Relaxed surfaces of Rb10O3Br4 (I4/mmm)

Miller indices refer to the conventional cell with roughly a = 5.6 Å, c = 39.7 Å. A slab's termination, or an adsorbate's site, needn't be the most stable one. Unless it was free, the lattice is the bulk crystal's, which may come from another functional.

A (001) slab (4 Br, 3 O and 10 Rb atoms), relaxed in r2SCAN+rVV10:
17
Lattice="5.4107 0 0 0 5.4107 0 0 0 32.0692" pbc="T T F"
Rb 0 0 7.982
Br 2.705 2.705 8.343
O 0 0 10.553
Rb 2.705 0 10.689
Rb 0 2.705 10.689
Rb 0 0 13.324
Br 2.705 2.705 13.396
O 0 0 16.035
Rb 2.705 0 16.035
Rb 0 2.705 16.035
Rb 0 0 18.746
Br 2.705 2.705 18.674
Rb 2.705 0 21.38
Rb 0 2.705 21.38
O 0 0 21.516
Br 2.705 2.705 23.726
Rb 0 0 24.087

A (101) slab (16 Br, 12 O and 40 Rb atoms), relaxed in r2SCAN+rVV10 with the first 26 atoms held:
68
Lattice="10.8214 0 0 -2.7053 19.4934 0 0 0 26.6167" pbc="T T F"
Rb 2.705 5.293 11.371
Rb 8.116 5.293 11.371
O 0 5.414 11.388
O 5.411 5.414 11.388
Rb 0 8.006 11.751
Rb 5.411 8.006 11.751
Br 0 11.466 12.236
Br 5.411 11.466 12.236
Rb 2.705 13.825 12.567
Rb 8.116 13.825 12.567
Br 0 16.499 12.941
Br 5.411 16.499 12.941
Rb 2.705 19.118 13.308
Rb 8.116 19.118 13.308
Br 2.705 2.243 13.675
Br 8.116 2.243 13.675
Rb 0 4.917 14.05
Rb 5.411 4.917 14.05
Br 2.705 7.276 14.381
Br 8.116 7.276 14.381
Rb 2.705 10.736 14.865
Rb 8.116 10.736 14.865
O 2.705 13.329 15.229
O 8.116 13.329 15.229
Rb 0 13.45 15.246
Rb 5.411 13.45 15.246
Rb -0.001 0.967 7.905
Br 2.5 3.182 8.677
Br 8.32 3.184 8.677
Rb -0.001 5.77 8.769
Rb 5.413 5.811 8.767
Br 2.718 8.04 9.377
Br 8.104 8.054 9.386
Rb 0.002 14.102 9.483
Rb 5.408 14.103 9.484
Rb 2.706 11.39 9.932
Rb 8.115 11.414 9.926
O 2.705 14.001 9.888
O 8.116 14.034 9.877
O 8.115 19.433 10.25
Rb 2.704 16.76 10.266
Rb 8.116 16.722 10.489
Rb 2.755 0.221 10.598
Rb 8.065 0.222 10.598
Rb 5.409 2.638 10.599
O 2.705 19.385 10.779
Rb 0 2.698 11.15
Rb 2.706 16.044 15.466
O 8.117 18.851 15.838
Rb 8.117 16.105 16.018
Rb -0.049 18.521 16.019
Rb 5.462 18.521 16.019
Rb 5.411 2.02 16.127
Rb 0.001 1.982 16.351
O 2.706 18.803 16.367
O 0 4.742 16.729
O 5.411 4.709 16.74
Rb 5.412 7.329 16.69
Rb -0.001 7.353 16.685
Rb 2.704 4.641 17.134
Rb 8.118 4.64 17.133
Br -0.013 10.703 17.239
Br 5.423 10.688 17.23
Rb 8.114 12.931 17.85
Rb 2.706 12.973 17.847
Br 0.205 15.56 17.94
Br 5.207 15.559 17.94
Rb 2.706 17.776 18.711

A (110) slab (12 Br, 9 O and 30 Rb atoms), relaxed in r2SCAN+rVV10 with the first 23 atoms held:
51
Lattice="7.6519 0 0 -3.8259 19.3048 0 0 0 27.3778" pbc="T T F"
Rb 1.913 0 11.776
Rb 5.739 0 11.776
Rb 1.913 5.344 11.776
Rb 5.739 5.344 11.776
Rb -1.913 13.96 11.776
Rb 1.913 13.96 11.776
O 3.826 0 13.689
Br 0 2.644 13.689
Rb 3.826 2.712 13.689
O 3.826 5.467 13.689
Br 0 7.726 13.689
Rb 3.826 8.085 13.689
Rb 0 11.22 13.689
Br 3.826 11.578 13.689
O 0 13.838 13.689
Rb 0 16.592 13.689
Br 3.826 16.66 13.689
Rb 1.913 0 15.602
Rb 5.739 0 15.602
Rb 1.913 5.344 15.602
Rb 5.739 5.344 15.602
Rb -1.913 13.96 15.602
Rb 1.913 13.96 15.602
Rb 2.242 0 8.321
Rb 2.262 5.342 8.296
Rb -1.564 13.963 8.296
Rb -0.485 2.685 9.641
Rb 3.341 16.619 9.641
O 0.168 0 9.712
O 0.187 5.382 9.717
O 4.013 13.923 9.717
Rb -0.305 7.951 9.948
Rb 3.521 11.354 9.948
Br 3.666 2.662 10.105
Br 3.756 7.855 10.103
Br -0.07 11.45 10.103
Br -0.16 16.642 10.105
Br 3.666 2.662 17.273
Br 3.756 7.855 17.275
Br -0.07 11.45 17.275
Br -0.16 16.642 17.273
Rb -0.305 7.951 17.429
Rb 3.521 11.354 17.429
O 0.168 0 17.666
Rb -0.485 2.685 17.736
O 0.187 5.382 17.66
O 4.013 13.923 17.66
Rb 3.341 16.619 17.736
Rb 2.242 0 19.056
Rb 2.262 5.342 19.082
Rb -1.564 13.963 19.082

A (310) slab (24 Br, 18 O and 60 Rb atoms), relaxed in r2SCAN+rVV10 with the first 40 atoms held:
102
Lattice="17.1101 0 0 8.5551 19.3048 0 0 0 26.1661" pbc="T T F"
Rb 7.7 0 11.372
Rb 16.255 0 11.372
Rb 7.7 5.344 11.372
Rb 16.255 5.344 11.372
Rb 7.7 13.96 11.372
Rb 16.255 13.96 11.372
O 13.688 0 12.228
Br 5.133 2.644 12.228
Rb 13.688 2.712 12.228
O 13.688 5.467 12.228
Br 5.133 7.726 12.228
Rb 13.688 8.085 12.228
Rb 5.133 11.22 12.228
Br 13.688 11.578 12.228
O 22.243 13.838 12.228
Rb 22.243 16.592 12.228
Br 13.688 16.66 12.228
Rb 2.567 0 13.083
Rb 11.122 0 13.083
Rb 2.567 5.344 13.083
Rb 11.122 5.344 13.083
Rb 11.122 13.96 13.083
Rb 19.677 13.96 13.083
O 8.555 0 13.939
Br 17.11 2.644 13.939
Rb 8.555 2.712 13.939
O 8.555 5.467 13.939
Br 17.11 7.726 13.939
Rb 8.555 8.085 13.939
Rb 17.11 11.22 13.939
Br 8.555 11.578 13.939
O 17.11 13.838 13.939
Rb 17.11 16.592 13.939
Br 8.555 16.66 13.939
Rb 5.989 0 14.794
Rb 14.544 0 14.794
Rb 5.989 5.344 14.794
Rb 14.544 5.344 14.794
Rb 14.544 13.96 14.794
Rb 23.099 13.96 14.794
Rb 17.376 5.428 7.98
Rb 8.821 13.877 7.98
Rb 9.534 0 8.22
Rb 7.389 2.942 8.291
Rb 15.944 16.363 8.291
Rb 7.454 7.747 8.617
Rb 16.009 11.558 8.617
O 7.153 0 8.742
O 6.749 5.348 8.88
O 15.304 13.956 8.88
Br 15.268 2.819 9.173
Br 15.461 7.942 9.183
Br 6.906 11.363 9.183
Br 23.823 16.486 9.173
Rb 4.509 0 9.591
Rb 13.062 0 9.725
Rb 12.821 5.451 9.733
Rb 21.376 13.854 9.733
Rb 4.343 5.27 9.839
Rb 12.898 14.035 9.839
O 18.72 5.465 10.127
O 10.165 13.84 10.127
Rb 1.511 2.604 10.405
Rb 10.066 16.701 10.405
O 1.929 0 10.645
Br 10.421 2.495 10.588
Br 18.976 16.81 10.588
Br 10.333 7.769 10.739
Rb 18.723 8.08 10.737
Rb 10.168 11.225 10.737
Br 18.888 11.536 10.739
O 3.23 5.379 15.55
O 11.785 13.926 15.55
Br 11.907 2.816 15.619
Br 20.462 16.489 15.619
Br 12.018 7.674 15.684
Rb 3.614 7.932 15.748
Rb 12.169 11.373 15.748
Br 20.573 11.631 15.684
Rb 3.78 2.774 15.805
Rb 12.335 16.531 15.805
O 3.621 0 16.201
Rb 0.895 0 16.255
Rb 9.481 0 16.403
Rb 9.231 5.404 16.45
Rb 17.786 13.901 16.45
Rb 17.869 5.029 16.581
Rb 9.313 14.275 16.581
Br 6.909 7.911 16.924
Br 15.464 11.394 16.924
Br 7.086 2.529 17.022
Br 15.641 16.776 17.022
Rb 15.424 8.029 17.052
Rb 6.869 11.276 17.052
O 15.607 0 17.238
O 15.228 5.403 17.393
O 6.673 13.901 17.393
Rb 14.959 2.402 17.787
Rb 23.514 16.903 17.787
Rb 12.86 5.365 18.084
Rb 21.415 13.94 18.084
Rb 5.039 0 18.291

A (316) slab (28 Br, 21 O and 70 Rb atoms), relaxed in r2SCAN+rVV10 with the first 61 atoms held:
119
Lattice="17.1101 0 0 -6.844 19.9756 0 0 0 29.9763" pbc="T T F"
Rb -5.989 17.668 12.228
Rb 2.567 17.668 12.228
Br 6.844 0.522 12.361
Rb 15.399 0.456 12.378
Rb 4.278 3.298 12.508
Rb 12.833 3.298 12.508
Rb 10.266 6.139 12.638
Br 1.711 6.073 12.655
Rb -0.856 8.902 12.788
Rb 7.7 8.902 12.788
Rb 5.133 11.77 12.911
Br -3.422 11.424 13.003
O 8.555 17.77 13.086
O 10.266 3.517 13.335
O 5.133 9.24 13.583
Br 0 15.586 13.666
Rb 8.555 15.24 13.759
Rb -2.567 18.108 13.881
Rb 5.989 18.108 13.881
Rb 10.266 0.896 14.032
Br 1.711 0.962 14.014
Rb -0.856 3.737 14.161
Rb 7.7 3.737 14.161
Br 13.688 6.513 14.309
Rb 5.133 6.578 14.291
Rb 2.567 9.342 14.442
Rb 11.122 9.342 14.442
Rb 0 12.21 14.564
Br 8.555 11.864 14.656
O 3.422 18.21 14.739
O 5.133 3.957 14.988
O 0 9.68 15.237
Br -5.133 16.026 15.32
Rb 3.422 15.68 15.412
Rb 0.856 18.548 15.535
Rb 9.411 18.548 15.535
Rb 5.133 1.336 15.685
Br 13.688 1.401 15.668
Rb 2.567 4.177 15.815
Rb 11.122 4.177 15.815
Rb 0 7.018 15.945
Br 8.555 6.952 15.962
Rb -2.567 9.781 16.095
Rb 5.989 9.781 16.095
Rb 11.977 12.65 16.218
Br 3.422 12.303 16.31
O -1.711 18.649 16.393
O 0 4.397 16.642
O 11.977 10.12 16.89
Br 6.844 16.466 16.974
Rb -1.711 16.119 17.066
Rb -4.278 18.988 17.188
Rb 4.278 18.988 17.188
Rb 0 1.775 17.339
Br 8.555 1.841 17.321
Rb 5.989 4.617 17.468
Rb 14.544 4.617 17.468
Br 3.422 7.392 17.616
Rb 11.977 7.458 17.598
Rb 0.856 10.221 17.749
Rb 9.411 10.221 17.749
Rb 4.658 9.456 7.458
O 3.349 7.77 8.637
Rb 3.832 5.274 8.955
Br -2.294 14.249 8.955
Rb -4.67 16.583 8.998
Rb 0.829 8.423 9.113
Rb 14.334 2.2 9.321
Rb 6.016 2.308 9.418
Br 10.089 19.529 9.448
Rb 9.188 7.765 9.569
Br 11.889 5.119 9.716
Br 6.952 10.359 9.802
O 3.661 2.615 9.994
Rb -1.467 11.151 10.054
O -1.633 8.522 10.29
Rb 3.06 0.071 10.647
Rb -0.976 16.831 10.579
Rb 0.974 2.966 10.691
Rb 7.663 17.115 10.673
Rb 12.858 8.498 10.812
Br 10.279 14.733 10.81
Rb 9.575 2.849 10.947
Rb -1.827 5.863 10.875
Br 12.009 0.155 11.053
Br 6.993 5.36 11.061
Rb 4.11 8.521 11.107
O -3.387 17.358 11.208
Rb 9.972 11.379 11.338
O 15.442 3.104 11.451
Br 1.663 11.015 11.553
O 10.247 8.763 11.708
Rb -3.572 14.759 12.157
Br 5.204 15.252 12.355
Br -1.754 12.717 17.634
Rb 7.231 13.016 17.798
O 10.189 19.023 18.011
O 11.974 4.761 18.221
Rb 10.174 16.46 18.366
O 6.722 10.57 18.55
Br 3.318 2.322 18.61
Br 1.706 17.095 18.594
Rb 11.983 2.186 18.941
Rb 1.069 5.232 18.915
Br -1.582 7.892 18.872
Rb -0.764 19.799 18.854
Rb 7.775 19.396 19.12
Rb 4.382 10.752 19.234
Rb 13.052 10.859 19.211
Br 10.44 13.177 19.214
Rb 9.472 4.795 19.396
Rb 6.53 7.783 19.612
O 5.098 19.481 19.704
O 6.986 5.299 19.845
Rb 4.814 17.023 20.041
Rb 9.299 0.118 20.497
Rb 5.959 3.221 21.015
O 6.825 0.621 21.3
Rb -0.998 19.499 23.14

A (101) slab (8 Br, 6 O and 20 Rb atoms), relaxed in r2SCAN+rVV10 with the first 11 atoms held:
34
Lattice="5.4107 0 0 -2.7053 19.4934 0 0 0 26.242" pbc="T T F"
Rb 0 1.935 11.373
Rb 2.705 4.542 11.738
O 0 4.663 11.755
Rb 0 7.255 12.118
Br 0 10.715 12.603
Rb 2.705 13.074 12.934
Br 0 15.748 13.308
Rb 2.705 18.367 13.675
Br 2.705 1.493 14.042
Rb 0 4.166 14.417
Br 2.705 6.525 14.748
Br 0 16.862 8.297
Rb 2.705 19.151 8.368
Br 2.705 2.274 9.109
Rb 0 4.952 9.121
Rb 0 13.651 9.749
Br 2.705 7.285 9.793
Rb 2.705 10.703 10.097
Rb 2.705 16.017 10.261
O 2.705 13.242 10.386
O 2.705 18.736 10.992
Rb 0 18.738 11.102
Rb 2.705 10.031 15.037
Rb 0 12.723 15.394
Rb 2.705 15.441 15.677
O 2.705 12.657 15.894
O 2.705 18.025 16.382
Rb 0 1.236 16.489
Rb 0 17.965 16.77
Rb 0 6.537 17.04
O 0 3.942 17.111
Rb 2.705 3.801 17.478
Br 0 9.92 17.463
Rb 2.705 11.813 18.277

A (211) slab (20 Br, 15 O and 50 Rb atoms), relaxed in r2SCAN+rVV10 with the first 31 atoms held:
85
Lattice="12.0987 0 0 3.6296 19.3427 0 0 0 27.8061" pbc="T T F"
O 2.42 0.303 11.738
Rb 8.469 0.303 11.738
Rb 6.049 16.938 11.908
O 6.049 14.189 12.08
Rb 12.099 14.311 12.072
Rb 6.049 11.577 12.244
Br 6.049 8.09 12.462
Rb 12.099 5.712 12.611
Br 6.049 3.018 12.78
Rb 12.099 0.378 12.945
Br 9.679 17.082 13.111
Rb 3.63 14.387 13.28
Br 9.679 12.01 13.429
Rb 9.679 8.523 13.647
Rb 3.63 5.788 13.819
O 9.679 5.91 13.811
Rb 9.679 3.161 13.983
Rb 3.63 0.454 14.153
O 9.679 0.454 14.153
Rb 13.309 17.09 14.323
O 13.309 14.341 14.495
Rb 7.259 14.463 14.487
Rb 13.309 11.728 14.659
Br 13.309 8.241 14.877
Rb 7.259 5.864 15.026
Br 1.21 3.169 15.195
Rb 7.259 0.53 15.36
Br 4.839 17.233 15.526
Rb 10.889 14.538 15.695
Br 4.839 12.161 15.844
Rb 4.839 8.674 16.062
Rb 6.904 3.008 8.216
Rb 9.782 0.315 8.417
Br 3.352 2.885 8.412
Rb 7.913 7.851 8.605
Rb 13.395 14.303 8.679
Br 7.024 16.788 8.711
Rb 10.446 16.865 8.859
O 7.269 5.45 9.048
Rb 1.064 5.382 9.15
Br 7.354 11.391 9.138
O 7.48 0.188 9.219
Rb 1.423 0.185 9.373
O 11.11 14.223 9.589
Rb 5.125 14.01 9.65
Rb 10.703 11.579 9.753
Rb 4.957 0.374 10.239
Rb 4.95 5.527 10.222
Br 11.104 8.094 10.296
Br 11.149 2.75 10.609
Rb 8.559 14.3 10.681
Br 14.626 16.995 10.707
Br 2.434 11.994 11.011
Rb 8.712 5.336 11.197
O 2.391 5.847 11.351
Rb 2.392 8.479 11.466
Rb 2.494 3.028 11.681
Rb 10.966 5.756 16.15
Rb 4.858 3.263 16.165
O 4.78 5.956 16.439
Rb 8.461 17.228 16.521
Rb 10.712 0.449 16.757
Rb 8.453 11.866 16.823
O 4.927 0.602 16.91
Rb 14.368 14.827 16.998
Br 8.472 8.36 17.239
O 8.523 14.532 17.209
Rb 2.202 0.546 17.623
Br 8.288 3.489 17.617
Rb 2.248 5.914 17.584
Br 11.837 17.344 17.697
Br 11.938 12.135 17.994
Rb 5.824 14.812 17.998
Rb 12.299 8.688 18.329
Rb 5.927 6.424 18.633
O 11.85 6.052 18.682
Rb 6.498 0.764 18.886
O 12.11 0.638 18.972
Br 3.535 8.83 19.204
Rb 10.101 14.689 19.201
O 3.581 14.868 19.281
Rb 11.668 3.128 19.418
Rb 9.624 6.203 19.643
Rb 3.016 12.433 19.686
Rb 15.172 17.459 19.906

A (211) slab (20 Br, 15 O and 50 Rb atoms), relaxed in r2SCAN+rVV10 with the first 31 atoms held:
85
Lattice="12.0987 0 0 3.6296 19.3427 0 0 0 27.8096" pbc="T T F"
Rb 10.889 16.787 11.742
O 10.889 14.038 11.914
Rb 4.839 14.16 11.907
Rb 10.889 11.425 12.078
Br 10.889 7.938 12.297
Rb 4.839 5.561 12.446
Br 10.889 2.866 12.615
Rb 4.839 0.227 12.78
Br 14.518 16.93 12.945
Rb 8.469 14.236 13.114
Br 2.42 11.858 13.263
Rb 2.42 8.371 13.482
O 2.42 5.759 13.646
Rb 8.469 5.637 13.653
Rb 2.42 3.01 13.818
O 2.42 0.303 13.987
Rb 8.469 0.303 13.987
Rb 6.049 16.938 14.157
O 6.049 14.189 14.329
Rb 12.099 14.311 14.322
Rb 6.049 11.577 14.493
Br 6.049 8.09 14.712
Rb 12.099 5.712 14.861
Br 6.049 3.018 15.03
Rb 12.099 0.378 15.195
Br 9.679 17.082 15.36
Rb 3.63 14.387 15.529
Br 9.679 12.01 15.678
Rb 9.679 8.523 15.897
Rb 3.63 5.788 16.068
O 9.679 5.91 16.061
Rb 12.497 2.837 8.316
Rb 6.159 19.135 8.27
Rb 12.639 7.752 8.507
Rb 6.144 14.072 8.506
Br 11.842 16.621 8.515
Rb 3.138 16.618 8.647
O 12.062 5.301 8.892
Rb 5.576 5.405 8.92
Br 12.179 11.257 8.937
O 3.868 19.312 9.054
Rb 9.771 19.194 9.22
O 3.848 14.067 9.396
Rb 9.939 13.843 9.504
Rb 3.419 11.437 9.636
Br 3.743 7.967 10.137
Br 3.815 2.547 10.19
Rb 9.831 5.389 10.203
Rb 9.889 0.032 10.284
Br 7.442 16.766 10.505
Rb 13.393 14.127 10.587
Br 7.261 11.783 10.797
O 7.15 5.608 10.904
Rb 1.324 5.337 11.176
Rb 7.207 8.279 11.316
O 7.355 0.253 11.376
Rb 1.081 0.139 11.651
Rb 7.245 2.906 11.664
Rb 9.598 3.148 16.139
O 9.693 0.37 16.445
Rb 13.255 17.042 16.378
Rb 13.273 11.648 16.709
Rb 3.307 0.564 16.767
Rb 7.059 14.733 16.871
O 13.35 14.304 16.997
Br 13.306 8.128 17.132
Br 0.944 3.285 17.179
Br 4.503 17.213 17.513
Rb 7.095 0.537 17.584
Rb 7.131 5.7 17.554
Br 4.665 11.94 17.784
Rb 10.652 14.645 17.852
Rb 5.004 8.452 18.431
Rb 10.604 6.065 18.47
O 4.603 5.823 18.565
Rb 10.998 0.812 18.655
O 4.841 0.509 18.839
Br 8.36 8.713 19.005
Rb 2.828 14.508 19.006
O 8.399 14.714 19.102
Br 8.732 3.24 19.403
Rb 2.313 5.652 19.432
Rb 5.19 3.015 19.578
Rb 7.824 12.283 19.557
Rb 7.91 17.348 19.74

A (314) slab (28 Br, 21 O and 70 Rb atoms), relaxed in r2SCAN+rVV10 with the first 55 atoms held:
119
Lattice="17.1101 0 0 -1.711 19.6057 0 0 0 30.0503" pbc="T T F"
O 3.422 7.175 12.386
Rb 5.989 1.643 12.498
Rb 14.544 1.643 12.498
O 6.844 15.716 12.61
Br 11.977 4.396 12.879
Rb 3.422 4.463 12.867
Br 15.399 13.491 13.004
Rb 6.844 13.138 13.067
Rb 0.856 7.204 13.25
Rb 9.411 7.204 13.25
O 3.422 1.792 13.34
Rb 4.278 15.986 13.431
Rb 12.833 15.986 13.431
Rb 15.399 10.051 13.614
Br 6.844 9.698 13.677
Rb 1.711 18.727 13.814
Br 10.266 18.794 13.802
O 15.399 7.473 14.071
Rb 0.856 1.941 14.183
Rb 9.411 1.941 14.183
O 1.711 16.015 14.295
Br 6.844 4.694 14.564
Rb 15.399 4.761 14.552
Br 10.266 13.79 14.689
Rb 1.711 13.437 14.752
Rb 4.278 7.502 14.935
Rb 12.833 7.502 14.935
O 15.399 2.091 15.025
Rb -0.856 16.285 15.116
Rb 7.7 16.285 15.116
Rb 10.266 10.35 15.299
Br 1.711 9.997 15.361
Rb 13.688 19.025 15.499
Br 5.133 19.092 15.487
O 10.266 7.772 15.756
Rb 4.278 2.24 15.868
Rb 12.833 2.24 15.868
O 13.688 16.313 15.979
Br 1.711 4.993 16.248
Rb 10.266 5.06 16.236
Rb 13.688 13.736 16.436
Br 5.133 14.088 16.374
Rb 7.7 7.801 16.619
Rb 16.255 7.801 16.619
O 10.266 2.389 16.71
Rb 2.567 16.583 16.8
Rb 11.122 16.583 16.8
Br 13.688 10.296 17.046
Rb 5.133 10.648 16.984
Rb 8.555 19.324 17.183
Br 0 19.391 17.171
O 5.133 8.071 17.44
Rb 7.7 2.538 17.552
Rb 16.255 2.538 17.552
O 8.555 16.612 17.664
Br 13.206 12.403 8.414
Rb 10.78 14.819 8.492
Rb 13.285 8.9 8.623
Rb 14.199 4.068 8.969
O 13.174 6.449 9.226
Br 8.424 17.792 9.208
Rb 7.537 0.772 9.261
Rb 16.297 1.057 9.353
Rb 10.636 5.956 9.511
Br 5.193 3.388 9.764
O 13.921 1.302 9.893
Br 8.577 12.887 10.127
Rb 14.452 15.066 10.069
Rb 6.003 15.339 10.157
Rb 11.671 18.252 10.31
Rb 11.256 1.522 10.626
Rb 8.694 9.443 10.612
O 12.023 15.506 10.724
Rb 5.629 6.744 10.793
O 8.431 6.891 10.755
Br 3.508 18.206 10.828
Rb 2.709 1.366 10.896
Br -0.062 3.833 11.385
Rb 8.131 4.26 11.361
O 8.635 1.539 11.48
Rb 11.842 12.836 11.497
Rb 14.221 6.641 11.618
Br 3.505 13.195 11.66
Rb 1.026 15.637 11.811
Rb 9.44 15.763 11.876
Br 15.477 18.391 12.011
Br 12.007 9.487 12.172
Rb 3.639 9.748 12.188
Rb 6.901 18.487 12.253
Br 13.575 5.526 17.827
Rb 8.487 14.008 17.788
Br -0.045 14.34 17.81
Rb 5.327 5.193 17.985
Rb 2.45 7.953 18.146
Rb 10.988 8.149 18.218
O 5.127 2.566 18.335
Br 8.5 10.626 18.38
Rb 0.086 11.006 18.431
Br 13.621 0.182 18.468
Rb 14.734 17.237 18.47
Rb 3.672 19.552 18.744
Rb 6.082 16.596 18.889
Rb 11.389 3.024 19.031
Br 8.672 5.672 19.215
O 3.408 16.876 19.335
Rb 2.564 2.578 19.389
O -0.064 8.377 19.385
Rb 2.919 14.362 19.636
Rb 6.157 8.6 19.792
Rb 14.581 8.816 19.947
O 0.053 2.892 20.032
Rb 16.479 5.323 20.045
Br 3.416 10.844 19.975
Rb 1.022 17.888 20.413
O -1.477 17.501 20.906
Rb 16.341 0.506 20.999
Br 15.673 11.695 21.439
Rb 0.913 9.33 21.587
Rb 15.259 15.242 21.862

A (312) slab (24 Br, 18 O and 60 Rb atoms), relaxed in r2SCAN+rVV10 with the first 43 atoms held:
102
Lattice="17.1101 0 0 3.422 19.3805 0 0 0 26.7679" pbc="T T F"
Rb 7.7 5.852 11.359
Rb 16.255 5.852 11.359
O 5.133 14.388 11.461
Rb 5.133 11.781 11.692
Br 13.688 12.137 11.66
Rb 7.7 0.529 11.83
Rb 16.255 0.529 11.83
Br 5.133 8.3 12.001
Rb 13.688 8.657 11.969
O 13.688 6.05 12.2
Rb 11.122 14.586 12.302
Rb 19.677 14.586 12.302
Br 5.133 3.238 12.449
Rb 13.688 3.306 12.443
O 13.688 0.604 12.683
Rb 17.11 17.283 12.922
Br 8.555 17.351 12.916
Rb 2.567 6.003 13.063
Rb 11.122 6.003 13.063
O 17.11 14.539 13.165
Rb 17.11 11.932 13.396
Br 8.555 12.288 13.365
Rb 2.567 0.68 13.535
Rb 11.122 0.68 13.535
Br 17.11 8.452 13.705
Rb 8.555 8.808 13.673
O 8.555 6.201 13.904
Rb 5.989 14.737 14.007
Rb 14.544 14.737 14.007
Rb 8.555 3.457 14.148
Br 17.11 3.389 14.154
O 8.555 0.755 14.387
Rb 11.977 17.434 14.626
Br 3.422 17.502 14.62
Rb 5.989 6.154 14.767
Rb 14.544 6.154 14.767
O 11.977 14.69 14.87
Rb 11.977 12.083 15.101
Br 3.422 12.439 15.069
Rb 5.989 0.831 15.239
Rb 14.544 0.831 15.239
Br 11.977 8.603 15.409
Rb 3.422 8.959 15.378
Rb 9.191 5.484 7.863
Rb 0.28 0.24 8.405
Rb 9.256 0.237 8.464
Br 6.779 11.764 8.698
O 6.891 5.747 8.765
Rb 6.932 8.401 8.93
Rb 6.54 2.994 8.991
Rb 4.164 14.056 9.036
Rb 12.822 14.316 9.05
O 6.883 0.301 9.249
Rb 9.931 16.958 9.168
Br 15.266 2.881 9.412
Rb 4.156 5.854 9.386
O 10.428 14.336 9.714
Rb 12.778 5.447 9.811
Br 18.915 17.038 9.823
Rb 10.019 11.737 9.945
Br 10.325 8.002 10.082
Rb 12.94 0.327 10.216
Br 18.872 11.972 10.22
Rb 4.353 0.381 10.385
O 1.68 0.417 10.504
Br 10.201 3.087 10.515
O 1.774 5.97 10.536
Rb 1.786 8.585 10.706
Rb 7.769 14.381 10.723
Rb 16.414 14.386 10.689
Rb 1.487 3.244 10.778
Br 13.769 17.201 10.979
Rb 5.008 17.184 11.52
Br 11.815 3.516 15.433
O 3.48 6.265 15.791
Rb 9.329 15.058 15.798
Rb 17.818 15.091 15.786
O 3.332 0.809 15.927
Br 15.249 17.638 15.931
Rb 3.675 3.477 16.205
Rb 9.418 6.356 16.44
Rb 17.919 6.245 16.538
Br 15.23 12.521 16.54
O 6.768 14.939 16.525
Br 6.795 8.9 16.649
Rb 6.478 12.379 16.812
Rb 9.379 1.035 16.898
Rb 0.778 0.941 16.983
Rb 7.195 17.712 16.982
Br 7.016 3.819 17.142
O 15.43 6.046 17.242
Rb 13.079 15.225 17.271
Rb 4.195 15.453 17.438
Br 10.642 17.733 17.635
O 15.416 0.966 17.708
Rb 15.21 8.533 17.719
Rb 14.652 3.607 17.996
Rb 4.385 6.931 18.144
O 18.829 15.278 18.176
Br 1.675 9.201 18.272
Rb 18.204 12.815 18.581
Rb 18.057 17.884 18.572

A (312) slab (24 Br, 18 O and 60 Rb atoms), relaxed in r2SCAN+rVV10 with the first 43 atoms held:
102
Lattice="17.1101 0 0 3.422 19.3805 0 0 0 26.7679" pbc="T T F"
Rb 7.7 5.852 11.359
Rb 16.255 5.852 11.359
O 5.133 14.388 11.461
Rb 5.133 11.781 11.692
Br 13.688 12.137 11.66
Rb 7.7 0.529 11.83
Rb 16.255 0.529 11.83
Br 5.133 8.3 12.001
Rb 13.688 8.657 11.969
O 13.688 6.05 12.2
Rb 11.122 14.586 12.302
Rb 19.677 14.586 12.302
Br 5.133 3.238 12.449
Rb 13.688 3.306 12.443
O 13.688 0.604 12.683
Rb 17.11 17.283 12.922
Br 8.555 17.351 12.916
Rb 2.567 6.003 13.063
Rb 11.122 6.003 13.063
O 17.11 14.539 13.165
Rb 17.11 11.932 13.396
Br 8.555 12.288 13.365
Rb 2.567 0.68 13.535
Rb 11.122 0.68 13.535
Br 17.11 8.452 13.705
Rb 8.555 8.808 13.673
O 8.555 6.201 13.904
Rb 5.989 14.737 14.007
Rb 14.544 14.737 14.007
Rb 8.555 3.457 14.148
Br 17.11 3.389 14.154
O 8.555 0.755 14.387
Rb 11.977 17.434 14.626
Br 3.422 17.502 14.62
Rb 5.989 6.154 14.767
Rb 14.544 6.154 14.767
O 11.977 14.69 14.87
Rb 11.977 12.083 15.101
Br 3.422 12.439 15.069
Rb 5.989 0.831 15.239
Rb 14.544 0.831 15.239
Br 11.977 8.603 15.409
Rb 3.422 8.959 15.378
Rb 9.194 5.465 7.865
Rb 0.294 0.239 8.41
Rb 9.262 0.216 8.471
Br 6.782 11.759 8.705
O 6.892 5.736 8.769
Rb 6.543 2.971 8.941
Rb 6.936 8.39 8.918
Rb 4.168 14.054 9.034
Rb 12.827 14.356 9.06
Rb 9.9 16.954 9.069
O 6.882 0.284 9.252
Br 15.275 2.883 9.418
Rb 4.163 5.833 9.394
O 10.426 14.353 9.711
Rb 12.777 5.443 9.809
Br 18.922 17.038 9.828
Rb 10.029 11.752 9.917
Br 10.326 8.001 10.086
Rb 12.941 0.328 10.213
Br 18.874 11.972 10.227
Rb 4.361 0.376 10.39
O 1.683 0.418 10.519
Br 10.216 3.085 10.544
O 1.776 5.969 10.542
Rb 1.792 8.582 10.696
Rb 7.775 14.389 10.724
Rb 16.416 14.391 10.687
Rb 1.49 3.242 10.775
Br 13.804 17.197 11.025
Rb 5.011 17.183 11.517
Br 11.82 3.518 15.444
O 3.481 6.266 15.8
Rb 9.329 15.066 15.781
Rb 17.814 15.09 15.781
O 3.332 0.809 15.936
Br 15.254 17.638 15.942
Rb 3.685 3.479 16.195
Rb 9.42 6.354 16.438
Rb 17.924 6.245 16.536
Br 15.233 12.518 16.545
O 6.771 14.937 16.528
Br 6.795 8.897 16.653
Rb 6.498 12.369 16.791
Rb 9.38 1.035 16.896
Rb 0.782 0.953 16.973
Rb 7.198 17.712 16.987
Br 7.017 3.821 17.145
O 15.436 6.054 17.244
Rb 13.077 15.225 17.27
Rb 4.2 15.437 17.423
Br 10.641 17.732 17.636
O 15.42 0.963 17.712
Rb 15.216 8.55 17.697
Rb 14.659 3.609 17.994
Rb 4.391 6.93 18.151
O 18.835 15.269 18.172
Br 1.676 9.202 18.271
Rb 18.213 12.798 18.562
Rb 18.067 17.881 18.562
